Relaxed point defects in Nd3La5O12 (P3m1)

Each is one defect in a periodic cell, named by the atoms that it adds and removes. Nearby atoms may have rearranged, and its site needn't be the most stable one. Unless it was free, the lattice is the bulk crystal's, which may come from another functional.

O in place of one La atom (La14Nd9O37, charge -5), loosely relaxed in r2SCAN:
60
Lattice="7.8087 0 -6.0865 -3.9043 6.7625 -6.0865 3.9043 6.7625 6.0865" pbc="T T T"
O 3.987 9.137 -8.311
O 2.006 5.649 -8.137
O 5.911 5.603 -7.946
La 2.145 8.003 -7.557
La 3.885 4.445 -7.467
La 5.88 8.086 -7.542
O 6.085 2.894 -6.172
O -0.22 6.714 -6.095
O 4.065 7.108 -6.107
O 7.795 7.154 -6.081
O 6.262 10.182 -5.962
O 1.977 9.69 -5.851
O 3.959 4.391 -5.114
Nd 5.755 5.846 -4.753
La 4.09 2.104 -4.661
O 7.742 4.626 -4.662
La 0.004 8.959 -4.648
Nd 7.893 2.279 -4.519
Nd 3.837 8.972 -4.541
La 7.836 9.08 -4.491
Nd 5.973 12.377 -4.516
Nd -1.825 5.608 -4.425
Nd 2.171 5.519 -4.195
O 1.887 7.691 -3.888
O 5.903 7.962 -3.889
O 4.082 11.212 -3.926
O 6.042 1.084 -3.81
O 0.089 4.5 -3.799
O -1.93 7.798 -3.82
O 7.956 11.333 -3.788
O 4.255 5.982 -3.018
O 9.984 5.57 -2.402
O 3.993 2.399 -2.254
O 0.049 9.186 -2.309
O 1.961 12.316 -2.274
O 0.078 2.123 -2.221
O 3.734 9.064 -2.246
O 7.744 8.958 -1.986
O 1.882 5.456 -1.836
La 2.038 1.068 -1.567
La 9.767 7.723 -1.476
La 5.635 7.822 -1.513
La 1.89 7.86 -1.467
La 0.019 11.321 -1.41
La 3.921 11.266 -1.415
La -0.029 4.275 -1.282
La 4.038 4.557 -1.173
O 5.957 5.678 -0.888
O 5.494 9.955 -0.102
O 1.93 2.977 -0.017
O 3.571 7.131 0.018
O 0.048 13.403 0.03
O 2.046 10.264 0.114
O 8.261 6.843 0.324
O 3.976 4.612 1.441
Nd 6.162 5.57 1.363
Nd 1.962 5.761 1.472
Nd 3.933 8.993 1.516
O 5.939 7.808 2.018
O 1.942 7.933 2.22

O in place of one La atom (La14Nd9O37, charge -2, atomic moments summing to 0.9 μB), loosely relaxed in r2SCAN:
60
Lattice="7.8087 0 -6.0865 -3.9043 6.7625 -6.0865 3.9043 6.7625 6.0865" pbc="T T T"
O 5.96 5.641 -8.262
O 3.873 9.045 -8.205
O 1.94 5.683 -8.141
La 5.825 7.913 -7.615
La 3.934 4.567 -7.521
La 1.952 7.914 -7.401
O 4.127 6.622 -6.162
O 7.754 0.073 -6.077
O -0.213 6.67 -6.091
O 5.915 3.366 -6.034
O 5.849 10.254 -6.048
O 7.867 6.321 -5.92
O 2.014 7.891 -4.749
Nd -1.925 5.643 -4.56
La -0.016 9 -4.56
La 7.884 9.173 -4.564
La 3.915 2.25 -4.541
Nd 7.77 2.291 -4.538
Nd 1.944 5.599 -4.53
Nd 5.823 5.596 -4.542
Nd 3.98 9.084 -4.544
Nd 5.852 12.453 -4.494
O 5.95 7.883 -4.095
O 0.009 4.44 -4.01
O 3.913 4.501 -3.953
O 5.858 1.149 -3.872
O 7.838 4.536 -3.932
O -2.038 7.903 -3.95
O 3.95 11.319 -3.907
O 7.789 11.376 -3.852
O 1.949 5.529 -2.271
O -0.143 9.093 -2.286
O 4.031 9.063 -2.279
O -0.014 2.195 -2.249
O 9.818 5.642 -2.207
O 5.852 5.695 -2.232
O 1.94 12.41 -2.207
O 7.835 9.051 -2.147
O 3.931 2.289 -2.041
La 0.085 4.422 -1.599
La 1.954 1.1 -1.459
La 3.9 4.627 -1.453
La 7.808 4.561 -1.46
La 5.808 7.928 -1.52
La 9.778 7.869 -1.486
La 0.048 11.225 -1.493
La 3.853 11.228 -1.461
O 0.356 7.513 -0.452
O 1.902 3.42 0.014
O 5.966 3.657 -0.046
O 7.885 6.738 0.029
O 5.832 10.108 0.008
O 1.88 10.436 0.137
O 4.166 6.697 0.151
Nd 3.9 8.93 1.435
Nd 2.055 5.608 1.538
Nd 5.894 5.658 1.51
O 3.962 4.5 2.113
O 1.942 7.863 2.106
O 5.892 7.928 2.185

O in place of one La atom (La14Nd9O37, charge -4, atomic moments summing to 0.9 μB), loosely relaxed in r2SCAN:
60
Lattice="7.8087 0 -6.0865 -3.9043 6.7625 -6.0865 3.9043 6.7625 6.0865" pbc="T T T"
O 3.927 9.068 -8.376
O 2.002 5.62 -8.177
O 5.916 5.615 -7.964
La 2.104 7.971 -7.602
La 5.85 8.08 -7.557
La 3.902 4.46 -7.471
O 6.047 2.91 -6.21
O -0.193 6.734 -6.104
O 4.048 7.109 -6.106
O 7.793 7.131 -6.074
O 1.93 9.651 -5.902
O 6.223 10.201 -5.944
O 3.978 4.424 -5.088
La 4.024 2.161 -4.681
O 7.742 4.593 -4.682
Nd 5.786 5.858 -4.743
Nd 7.857 2.231 -4.566
La 0.004 8.934 -4.616
Nd 3.815 8.992 -4.562
La 7.842 9.074 -4.503
Nd 5.945 12.308 -4.528
Nd -1.82 5.604 -4.426
Nd 2.198 5.528 -4.152
O 5.927 1.036 -3.935
O 5.887 7.994 -3.903
O 4.016 11.233 -3.919
O 0.115 4.525 -3.798
O 1.912 7.695 -3.839
O -1.939 7.792 -3.833
O 7.939 11.339 -3.807
O 4.373 5.953 -2.93
O 9.968 5.565 -2.393
O 3.991 2.463 -2.295
O 0.051 9.171 -2.268
O 0.067 2.147 -2.212
O 3.747 9.075 -2.239
O 1.946 12.335 -2.233
O 7.754 8.967 -2.009
O 1.948 5.442 -1.801
La 2.039 1.101 -1.542
La 9.782 7.744 -1.508
La 5.654 7.866 -1.534
La 1.916 7.862 -1.426
La 0.002 11.32 -1.396
La 3.92 11.273 -1.399
La -0.019 4.306 -1.273
La 4.103 4.544 -1.134
O 6.219 5.682 -0.887
O 5.542 9.953 -0.088
O 1.963 2.987 -0.009
O 3.674 7.096 0.026
O 0.025 13.428 0.021
O 2.063 10.253 0.128
O 8.073 6.776 0.25
O 3.98 4.594 1.463
Nd 6.083 5.612 1.469
Nd 1.954 5.728 1.482
Nd 3.938 9.01 1.524
O 5.936 7.838 2.073
O 1.959 7.918 2.198

O in place of one Nd atom (La15Nd8O37, charge +1), loosely relaxed in r2SCAN:
60
Lattice="7.8087 0 -6.0865 -3.9043 6.7625 -6.0865 3.9043 6.7625 6.0865" pbc="T T T"
O 1.945 5.601 -8.345
O 5.823 5.639 -8.255
O 3.926 9.018 -8.282
La 3.9 4.496 -7.617
La 1.934 7.9 -7.618
La 5.846 7.874 -7.555
O 5.794 3.163 -6.238
O 3.588 6.911 -6.173
O 0.054 6.738 -6.084
O 2.087 3.53 -5.995
O 2 9.905 -5.988
O 5.773 9.883 -5.92
Nd 3.779 9.011 -4.654
La 7.833 9.011 -4.662
La 4.018 2.293 -4.616
Nd 7.822 2.305 -4.557
Nd -1.952 5.662 -4.577
Nd 1.881 5.707 -4.617
Nd 5.856 12.414 -4.586
La -0.018 9.037 -4.539
O 5.599 5.729 -4.419
O 5.543 7.037 -4.139
O 3.876 11.294 -4.057
O 4.457 5.09 -4.032
O -1.971 7.887 -3.95
O 7.832 11.26 -4.033
O 5.909 1.126 -3.936
O 7.81 4.517 -3.862
O -0.024 4.568 -3.935
O 1.897 7.875 -3.861
O 2.07 5.524 -2.276
O 7.598 8.947 -2.317
O 4.073 9.012 -2.301
O 0.039 2.297 -2.178
O 3.896 2.465 -2.239
O 2 12.454 -2.231
O 9.775 5.597 -2.111
O -0.04 9.101 -2.14
La 3.913 11.274 -1.564
La 1.944 1.186 -1.535
La 7.807 4.469 -1.492
La 2 7.883 -1.498
La 9.753 7.911 -1.482
La 0.076 11.347 -1.541
La -0.016 4.564 -1.429
O 5.86 5.659 -1.334
La 3.846 4.572 -1.199
La 5.826 7.921 -1.242
O 0.06 0.015 -0.068
O 0.283 6.839 -0.121
O 1.885 3.433 0.036
O 3.718 6.952 0.028
O 2.023 10.153 -0.03
O 7.975 6.963 0.118
Nd 5.905 5.7 1.458
Nd 1.865 5.713 1.574
Nd 3.87 9.079 1.574
O 3.92 4.612 2.004
O 5.872 7.942 2.038
O 1.944 7.947 2.214

O in place of one Nd atom (La15Nd8O37, charge -1), loosely relaxed in r2SCAN:
60
Lattice="7.8087 0 -6.0865 -3.9043 6.7625 -6.0865 3.9043 6.7625 6.0865" pbc="T T T"
O 1.933 5.577 -8.31
O 5.854 5.691 -8.188
O 3.895 9.038 -8.233
La 1.941 7.851 -7.574
La 5.825 7.954 -7.58
La 3.915 4.597 -7.447
O 5.912 3.136 -6.23
O 3.535 6.828 -6.155
O -0.069 6.659 -6.068
O 5.889 10.152 -6.074
O 7.713 6.906 -5.914
O 2.02 9.863 -5.92
O 6.314 6.674 -5.342
Nd 3.836 8.934 -4.677
La 0.013 9.02 -4.611
Nd 5.862 12.416 -4.588
La 3.981 2.317 -4.537
Nd 7.806 2.338 -4.538
Nd 1.906 5.639 -4.49
Nd -1.917 5.689 -4.533
La 7.871 9.189 -4.54
O 6.017 7.579 -4.231
O 3.923 11.22 -4.047
O 5.913 1.124 -3.924
O -0.043 4.503 -3.859
O 7.927 4.484 -3.875
O -1.982 7.916 -3.945
O 1.94 7.865 -3.862
O 7.854 11.368 -3.878
O 3.704 4.472 -3.806
O 4.05 8.937 -2.331
O 1.99 12.358 -2.274
O 0.054 2.206 -2.2
O 9.825 5.641 -2.206
O -0.013 9.054 -2.173
O 7.678 9.067 -2.164
O 3.867 2.239 -2.117
O 1.8 5.71 -2.014
La 7.838 4.54 -1.555
La 1.945 1.055 -1.514
La 3.761 4.509 -1.501
La 9.737 7.907 -1.464
La 2.031 7.976 -1.503
La 3.931 11.239 -1.544
La 0.037 11.319 -1.52
La -0.091 4.407 -1.404
La 5.848 7.903 -1.276
O 5.795 5.608 -1.231
O 0.08 13.434 -0.054
O 1.879 3.376 -0.029
O 8.053 6.81 0.025
O 3.677 7.07 0.015
O 1.985 10.179 0.004
O 5.737 10.162 -0.018
Nd 5.931 5.562 1.38
Nd 3.908 9.019 1.55
Nd 1.931 5.672 1.564
O 3.921 4.565 1.997
O 5.893 7.832 1.973
O 1.905 7.945 2.171

O in place of one Nd atom (La15Nd8O37, charge -3), loosely relaxed in r2SCAN:
60
Lattice="7.8087 0 -6.0865 -3.9043 6.7625 -6.0865 3.9043 6.7625 6.0865" pbc="T T T"
O 1.905 5.641 -8.317
O 5.853 5.684 -8.219
O 3.978 9.03 -8.173
La 1.991 7.899 -7.551
La 3.874 4.639 -7.498
La 5.913 7.89 -7.457
O 6.349 3.064 -6.296
O 3.59 6.817 -6.161
O -0.109 6.714 -6.084
O 5.891 10.215 -6.108
O 1.971 9.914 -6.002
O 5.381 3.954 -5.583
La 3.969 2.267 -4.551
La 0.014 9.039 -4.613
Nd 3.861 8.984 -4.56
Nd 5.859 12.433 -4.574
Nd 7.896 2.347 -4.46
Nd 1.963 5.644 -4.516
Nd -1.942 5.658 -4.54
La 7.749 9.036 -4.512
O 3.884 11.28 -4.07
O 5.974 1.166 -3.911
O -0.011 4.565 -3.884
O -1.942 7.892 -3.898
O 1.921 7.878 -3.895
O 7.824 11.314 -3.916
O 3.657 4.404 -3.771
O 7.966 4.493 -3.836
O 5.841 8.05 -3.841
O 1.947 12.428 -2.303
O 0.077 2.275 -2.233
O 9.855 5.65 -2.235
O -0.051 9.106 -2.2
O 3.863 9.103 -2.212
O 3.889 2.204 -2.132
O 1.946 5.695 -2.115
O 7.828 9.086 -2.011
La 1.936 1.102 -1.523
La 3.85 4.491 -1.515
La 7.886 4.54 -1.515
La 9.8 7.846 -1.521
La 5.8 7.996 -1.514
La 0.051 11.322 -1.517
La 3.874 11.33 -1.512
La 0.023 4.589 -1.439
La 1.931 7.95 -1.45
O 5.849 5.679 -1.252
O 0.181 6.957 -0.136
O 0.101 13.466 -0.051
O 1.936 3.409 -0.032
O 8.155 6.781 0.044
O 5.707 10.241 -0.041
O 1.99 10.297 -0.01
O 3.686 7.034 0.055
Nd 5.877 5.635 1.327
Nd 1.924 5.715 1.493
Nd 3.907 9.063 1.513
O 3.924 4.587 1.972
O 5.858 7.869 1.985
O 1.926 7.957 2.18

O in place of one Nd atom (La15Nd8O37, charge -5), loosely relaxed in r2SCAN:
60
Lattice="7.8087 0 -6.0865 -3.9043 6.7625 -6.0865 3.9043 6.7625 6.0865" pbc="T T T"
O 1.756 5.622 -8.405
O 5.812 5.498 -8.187
O 3.98 8.946 -8.081
La 3.683 4.481 -7.701
La 1.956 7.809 -7.55
La 5.847 7.676 -7.414
O 3.375 6.464 -6.323
O 5.983 10.463 -6.208
O 6.465 2.995 -6.11
O -0.123 6.638 -6.148
O 1.925 9.912 -6.028
O 5.688 7.807 -5.157
La 4.119 2.211 -4.674
La 7.581 9.054 -4.724
Nd 1.957 5.482 -4.603
Nd -1.884 5.582 -4.558
La 0 8.986 -4.592
Nd 5.847 12.291 -4.601
Nd 3.873 8.937 -4.538
Nd 7.919 2.279 -4.443
O 3.792 11.186 -4.098
O 1.896 7.75 -3.992
O -1.904 7.788 -3.952
O 7.906 11.328 -4.003
O 6.011 1.073 -3.909
O 3.842 4.345 -3.948
O 7.985 4.429 -3.792
O -0.037 4.469 -3.842
O 6.163 9.541 -3.044
O 1.931 12.467 -2.412
O 0.146 2.115 -2.342
O 9.878 5.685 -2.264
O 3.872 2.145 -2.199
O 2.008 5.507 -2.217
O 3.753 8.875 -2.22
O -0.061 9.011 -2.149
La 3.908 4.418 -1.609
La 3.82 11.2 -1.63
La 0.027 11.297 -1.571
La 1.969 1.05 -1.46
La 7.923 4.523 -1.49
La 1.871 7.753 -1.528
La 0.001 4.414 -1.373
O 5.825 5.714 -1.357
La 9.889 7.858 -1.391
La 5.772 8.071 -1.27
O 7.879 9.031 -1.003
O 0.314 6.626 -0.17
O 0.126 13.437 -0.113
O 1.962 3.274 -0.03
O 8.207 6.503 0.037
O 1.99 10.254 -0.049
O 5.423 10.31 -0.036
O 3.554 6.946 0.105
Nd 5.854 5.569 1.269
Nd 1.888 5.741 1.516
O 5.909 7.884 1.549
Nd 3.801 9.027 1.478
O 3.897 4.515 1.982
O 1.711 8.036 2.277

O in place of one Nd atom (La15Nd8O37, charge -2, atomic moments summing to 0.9 μB), loosely relaxed in r2SCAN:
60
Lattice="7.8087 0 -6.0865 -3.9043 6.7625 -6.0865 3.9043 6.7625 6.0865" pbc="T T T"
O 1.94 5.564 -8.326
O 5.831 5.668 -8.189
O 3.942 9.019 -8.228
La 1.968 7.842 -7.58
La 3.91 4.554 -7.471
La 5.882 7.909 -7.541
O 5.943 3.144 -6.209
O 3.546 6.794 -6.179
O -0.077 6.669 -6.12
O 2.006 9.883 -5.98
O 5.886 10.13 -6.038
O 5.991 7.088 -5.051
La 4.003 2.281 -4.566
La -0.015 9.024 -4.632
Nd 3.804 8.964 -4.642
La 7.801 9.026 -4.556
Nd 5.874 12.373 -4.589
Nd 7.82 2.333 -4.535
Nd -1.949 5.638 -4.537
Nd 1.931 5.603 -4.528
O 3.895 11.232 -4.054
O -1.973 7.876 -3.966
O 5.937 1.104 -3.917
O 3.767 4.435 -3.884
O -0.048 4.526 -3.869
O 7.928 4.483 -3.883
O 1.923 7.855 -3.911
O 7.853 11.254 -3.912
O 5.768 7.627 -3.796
O 3.983 9.007 -2.28
O 1.972 12.384 -2.287
O 0.074 2.243 -2.192
O 3.88 2.213 -2.153
O 9.828 5.642 -2.208
O -0.044 9.08 -2.217
O 1.919 5.628 -2.148
O 7.696 9.012 -2.117
La 3.835 4.495 -1.557
La 7.851 4.53 -1.559
La 1.941 1.072 -1.526
La 1.969 7.915 -1.497
La 0.036 11.309 -1.539
La 3.907 11.26 -1.534
La -0.04 4.51 -1.365
La 9.772 7.9 -1.448
La 5.8 7.932 -1.262
O 5.826 5.631 -1.242
O 0.314 6.893 -0.095
O 0.061 13.419 -0.055
O 1.893 3.385 -0.009
O 8.069 6.784 0.047
O 3.695 7.031 0.033
O 1.981 10.192 -0.006
O 5.735 10.201 0.007
Nd 5.901 5.587 1.365
Nd 1.924 5.711 1.512
Nd 3.885 9.051 1.561
O 3.923 4.56 1.983
O 5.876 7.856 1.957
O 1.912 7.971 2.223

La in place of one O atom (La16Nd9O35, charge +1), loosely relaxed in r2SCAN:
60
Lattice="7.8087 0 -6.0865 -3.9043 6.7625 -6.0865 3.9043 6.7625 6.0865" pbc="T T T"
O 5.9 5.692 -8.294
O 3.843 9.047 -8.314
O 1.974 5.602 -8.201
La 5.843 7.933 -7.662
La 3.924 4.535 -7.55
La 1.937 7.841 -7.494
O 5.693 3.25 -6.064
O 4.099 6.782 -6.14
O 7.788 6.932 -6.08
O 5.838 10.169 -6.107
O 1.926 3.391 -5.952
O 0.174 6.581 -5.954
O 2.18 10.115 -5.968
O 8.039 4.351 -4.749
Nd 5.937 5.681 -4.702
Nd -1.93 5.633 -4.588
La 0.35 8.803 -4.566
La 7.773 9.112 -4.609
Nd 7.481 2.088 -4.528
La 3.778 2.269 -4.516
Nd 1.939 5.519 -4.525
Nd 3.999 9.02 -4.508
Nd 5.83 12.38 -4.502
O -2.02 8.002 -4.212
O 3.994 4.548 -3.978
O -0.024 4.524 -3.883
O 2.171 7.767 -3.884
O 5.887 7.861 -3.926
O 3.902 11.271 -3.905
O 7.819 11.357 -3.917
O 5.615 1.035 -3.798
O 6.075 5.572 -2.361
O -0.132 2.251 -2.227
O 9.647 5.65 -2.249
O 0.077 8.996 -2.214
O 7.733 9.069 -2.156
O 1.855 12.332 -2.206
O 1.951 5.645 -2.144
O 3.952 9.034 -2.128
O 3.897 2.279 -1.814
La 4.074 4.669 -1.634
La -0.103 11.261 -1.568
La 1.749 1.011 -1.509
La -0.056 4.516 -1.47
La 5.885 7.862 -1.491
La 9.68 7.935 -1.468
La 3.887 11.276 -1.455
La 2.011 7.878 -1.421
La 7.83 4.474 -1.306
O 7.686 6.672 0.011
O 11.452 6.722 0.001
O 3.936 6.825 -0.023
O 1.982 10.269 0.021
La 2.215 3.251 0.127
Nd 5.829 5.591 1.531
Nd 3.911 9.09 1.529
Nd 1.934 5.945 1.558
O 3.761 4.495 1.979
O 1.916 8.077 2.142
O 5.782 7.835 2.177

La in place of one O atom (La16Nd9O35, charge +3, atomic moments summing to 1.4 μB), loosely relaxed in r2SCAN:
60
Lattice="7.8087 0 -6.0865 -3.9043 6.7625 -6.0865 3.9043 6.7625 6.0865" pbc="T T T"
O 5.7 5.949 -8.448
O 3.919 8.979 -8.314
O 1.925 5.626 -8.203
La 3.858 4.597 -7.575
La 1.922 7.858 -7.445
La 5.814 7.981 -7.349
O 5.752 3.386 -6.087
O 0.095 6.526 -6.068
O 3.97 6.745 -6.08
O 7.776 6.892 -6.09
O 2.271 10.126 -6.085
O 5.812 10.176 -6.081
O 7.603 13.381 -6.086
O 1.91 3.401 -5.925
O -2.013 8.121 -4.803
La 3.824 2.281 -4.637
Nd 5.952 5.634 -4.6
Nd -2.018 5.687 -4.649
La 0.22 8.817 -4.561
Nd 7.505 2.114 -4.475
O 8.05 4.391 -4.499
Nd 1.96 5.502 -4.454
Nd 3.938 9.001 -4.487
La 7.843 9.085 -4.482
Nd 5.769 12.405 -4.485
O 5.887 7.89 -3.964
O 4.014 4.502 -3.871
O -0.111 4.563 -3.89
O 3.902 11.239 -3.885
O 7.771 11.318 -3.931
O 2.089 7.714 -3.835
O 5.592 1.109 -3.741
O 1.762 12.115 -2.355
O 9.85 5.639 -2.27
O 6.146 5.658 -2.308
O -0.042 8.983 -2.239
O 3.92 8.988 -2.139
O 7.81 9.059 -2.067
O 0.207 2.375 -1.986
O 1.942 5.412 -1.975
La -0.351 4.737 -1.583
La 1.908 0.728 -1.536
O 3.686 2.361 -1.529
La 4.238 4.692 -1.497
La 5.89 7.911 -1.497
La 7.945 4.477 -1.442
La 1.986 7.842 -1.429
La 9.814 7.922 -1.425
La 3.883 11.206 -1.448
La -0.073 11.175 -1.318
La 1.86 3.401 -0.193
O 7.83 6.654 0.029
O 3.965 6.954 -0.024
O 1.901 10.241 0.017
O 3.722 4.37 1.268
Nd 5.893 5.533 1.442
Nd 2.019 5.951 1.564
Nd 4.016 9.076 1.617
O 5.891 7.783 2.194
O 2.055 8.103 2.285

La in place of one O atom (La16Nd9O35, charge +5), loosely relaxed in r2SCAN:
60
Lattice="7.8087 0 -6.0865 -3.9043 6.7625 -6.0865 3.9043 6.7625 6.0865" pbc="T T T"
O 3.838 9.358 -8.608
O 1.983 5.613 -8.231
O 5.784 5.692 -8.009
La 5.627 8.064 -7.841
La 3.816 4.428 -7.614
La 1.939 7.944 -7.646
O 0.099 6.753 -6.133
O 3.773 7.111 -6.134
O 5.86 10.161 -6.146
O 7.565 13.238 -6.136
O 6.212 3.628 -5.597
O 7.843 6.328 -5.598
Nd 7.708 1.723 -5.07
Nd 5.443 5.985 -5.064
La 3.962 2.306 -4.641
La 7.826 8.947 -4.642
La -0.075 9.04 -4.638
Nd -1.961 5.457 -4.53
Nd 1.802 5.734 -4.53
Nd 3.804 9.008 -4.466
Nd 5.91 12.311 -4.469
O 3.808 4.673 -4.125
O -2.054 7.726 -4.126
O 3.903 11.267 -4.08
O 5.822 1.032 -3.992
O 5.793 7.967 -3.991
O 0 4.504 -3.852
La 7.808 4.506 -3.882
O 1.858 7.919 -3.868
O 7.831 11.18 -3.869
O 9.496 5.418 -2.528
O 6.178 5.515 -2.525
O 3.903 2.381 -2.196
O -0.109 8.948 -2.192
O 7.916 8.96 -2.195
O 3.873 9.001 -2.143
O 1.952 12.434 -2.144
O -0.004 2.154 -1.921
O 2.032 5.678 -1.917
La 4.159 4.619 -1.753
La 9.72 7.615 -1.753
La 5.912 7.868 -1.554
La -0.049 11.228 -1.552
La 2.078 1.088 -1.528
La 1.928 8.015 -1.526
La 3.905 11.273 -1.457
La -0.002 4.498 -1.4
La 7.813 4.513 -0.783
O 5.868 3.37 -0.065
O 7.792 6.759 -0.059
O 5.801 10.066 -0.052
O 4.275 6.698 -0.049
O 1.913 10.235 -0.049
O 1.561 3.568 0.493
Nd 2.464 5.817 1.015
Nd 5.902 5.726 1.617
Nd 4.068 9.092 1.556
O 2.142 7.887 1.96
O 4.003 4.525 2.099
O 5.931 7.952 2.218

La in place of one O atom (La16Nd9O35, charge -1), loosely relaxed in r2SCAN:
60
Lattice="7.8087 0 -6.0865 -3.9043 6.7625 -6.0865 3.9043 6.7625 6.0865" pbc="T T T"
O 2.016 5.658 -8.399
O 3.877 9.052 -8.399
O 5.854 5.652 -8.304
La 1.907 7.925 -8.038
La 3.934 4.562 -7.585
La 5.807 7.867 -7.553
O 4.163 6.644 -6.158
O 5.905 3.478 -6.128
O -0.166 6.694 -6.14
O 7.736 6.723 -6.063
O 1.932 3.408 -5.958
O 5.807 10.22 -5.988
La 2.076 7.819 -5.251
La 3.815 2.236 -4.714
Nd 7.823 2.352 -4.656
Nd 5.921 12.362 -4.667
Nd -1.895 5.652 -4.562
La 7.896 9.033 -4.619
Nd 5.814 5.693 -4.541
La -0.225 9.122 -4.481
O 5.857 1.134 -4.264
Nd 1.927 5.275 -4.33
Nd 4.212 9.228 -4.34
O 7.786 4.551 -3.962
O 7.849 11.279 -3.989
O -0.076 4.373 -3.863
O 3.982 4.4 -3.9
O -2.075 7.885 -3.926
O 6.01 7.921 -3.853
O 3.97 11.408 -3.878
O 3.823 2.233 -2.286
O -0.008 2.208 -2.156
O 5.848 5.636 -2.177
O 9.733 5.644 -2.163
O 1.952 12.385 -2.201
O 7.843 9.047 -2.07
O 1.94 5.533 -1.984
O -0.064 9.051 -2.026
O 4 9.092 -1.99
La 1.98 7.882 -1.605
La 1.924 1.084 -1.514
La 7.785 4.511 -1.489
La 9.771 7.876 -1.452
La 0.024 11.313 -1.476
La -0.08 4.508 -1.426
La 3.947 4.502 -1.443
La 5.882 7.831 -1.431
La 3.926 11.349 -1.419
O 5.83 3.543 -0.057
O 0.036 13.469 -0.075
O 3.937 6.72 -0.008
O 7.75 6.671 -0.048
O 2.013 10.224 0.032
O 1.882 3.354 0.124
Nd 5.847 5.557 1.529
Nd 1.89 5.673 1.501
Nd 3.867 8.946 1.495
O 5.812 7.833 2.078
O 3.82 4.597 2.175
O 1.956 7.872 2.173

La in place of one O atom (La16Nd9O35, charge -3), loosely relaxed in r2SCAN:
60
Lattice="7.8087 0 -6.0865 -3.9043 6.7625 -6.0865 3.9043 6.7625 6.0865" pbc="T T T"
O 5.875 5.641 -8.323
O 1.987 5.761 -8.342
O 3.835 8.981 -8.329
La 1.768 7.947 -7.95
La 3.863 4.558 -7.63
La 5.785 7.84 -7.513
O -0.276 6.697 -6.214
O 5.982 3.448 -6.078
O 4.22 6.535 -6.134
O 7.772 6.606 -6.092
O 2.025 3.505 -6.007
O 5.885 10.232 -6.035
La 2.413 8.069 -5.244
La 3.808 2.273 -4.731
Nd 7.808 2.313 -4.602
Nd -1.89 5.679 -4.588
Nd 5.909 12.346 -4.61
Nd 1.948 5.413 -4.464
Nd 5.856 5.618 -4.543
La -0.145 9.033 -4.545
La 7.877 9.106 -4.546
O 5.813 1.148 -4.201
O -0.019 4.412 -3.986
Nd 4.512 9.354 -3.998
O 7.905 11.369 -3.974
O 3.962 4.425 -3.923
O 7.805 4.486 -3.877
O -2.037 7.912 -3.905
O 3.878 11.541 -3.915
O 6.147 7.765 -3.826
O -0.032 2.218 -2.269
O 3.716 2.265 -2.319
O 9.73 5.625 -2.15
O 1.868 12.392 -2.233
O 1.901 5.54 -2.122
O 5.857 5.612 -2.148
O -0.062 8.983 -2.049
O 7.957 9.033 -2.027
O 3.956 9.023 -1.658
La 1.863 1.085 -1.561
La 1.957 7.844 -1.594
La -0.073 4.483 -1.485
La 3.9 4.532 -1.485
La -0.01 11.244 -1.473
La 7.774 4.458 -1.418
La 5.981 7.82 -1.42
La 9.806 7.834 -1.449
La 3.903 11.39 -1.441
O 5.711 3.598 -0.105
O 7.783 6.69 -0.116
O 3.82 6.577 0.021
O 1.926 10.28 0.047
O 1.828 3.329 0.065
Nd 3.837 8.974 1.389
Nd 5.74 5.531 1.508
Nd 1.873 5.643 1.521
O 5.77 7.839 1.941
O 1.958 7.865 2.127
O 3.763 4.502 2.188
O 3.942 6.768 6.026

La in place of one O atom (La16Nd9O35, charge +2, atomic moments summing to 2.1 μB), loosely relaxed in r2SCAN:
60
Lattice="7.8087 0 -6.0865 -3.9043 6.7625 -6.0865 3.9043 6.7625 6.0865" pbc="T T T"
O 5.71 5.887 -8.428
O 3.87 8.948 -8.27
O 1.928 5.619 -8.229
La 3.869 4.578 -7.563
La 1.873 7.855 -7.483
La 5.802 7.959 -7.415
O 5.789 3.43 -6.083
O 0.08 6.611 -6.118
O 3.96 6.749 -6.078
O 7.758 6.83 -6.064
O 2.17 10.12 -6.11
O 5.814 10.166 -6.114
O 7.661 13.38 -6.103
O 1.93 3.407 -5.959
Nd -2.035 5.699 -4.65
Nd 5.958 5.656 -4.598
O -2.017 8.09 -4.581
Nd 7.515 2.147 -4.457
La 3.798 2.285 -4.507
Nd 1.983 5.527 -4.487
La 0.228 8.832 -4.484
Nd 3.948 8.992 -4.514
La 7.837 9.076 -4.512
Nd 5.778 12.38 -4.527
O 7.989 4.424 -4.168
O 5.891 7.903 -3.959
O 7.778 11.307 -3.955
O -0.089 4.585 -3.946
O 4.013 4.558 -3.906
O 3.902 11.224 -3.91
O 5.631 1.074 -3.813
O 2.111 7.722 -3.836
O 6.081 5.682 -2.269
O 1.814 12.137 -2.325
O 9.845 5.683 -2.204
O -0.009 8.958 -2.158
O 3.937 8.99 -2.149
O 7.824 9.062 -2.093
O 3.697 2.346 -1.955
O 0.179 2.353 -2.034
O 1.956 5.455 -2.028
La 1.915 0.77 -1.585
La -0.281 4.698 -1.609
La 7.922 4.481 -1.515
La 4.189 4.667 -1.526
La 5.902 7.914 -1.468
La 3.895 11.209 -1.456
La 2.027 7.828 -1.41
La 9.815 7.952 -1.401
La -0.064 11.191 -1.374
La 1.929 3.371 -0.096
O 7.822 6.656 0.012
O 3.944 6.929 -0.035
O 1.947 10.193 0.021
Nd 5.887 5.516 1.43
O 3.746 4.409 1.513
Nd 1.982 5.93 1.604
Nd 3.976 9.09 1.587
O 5.825 7.755 2.14
O 2.041 8.092 2.276
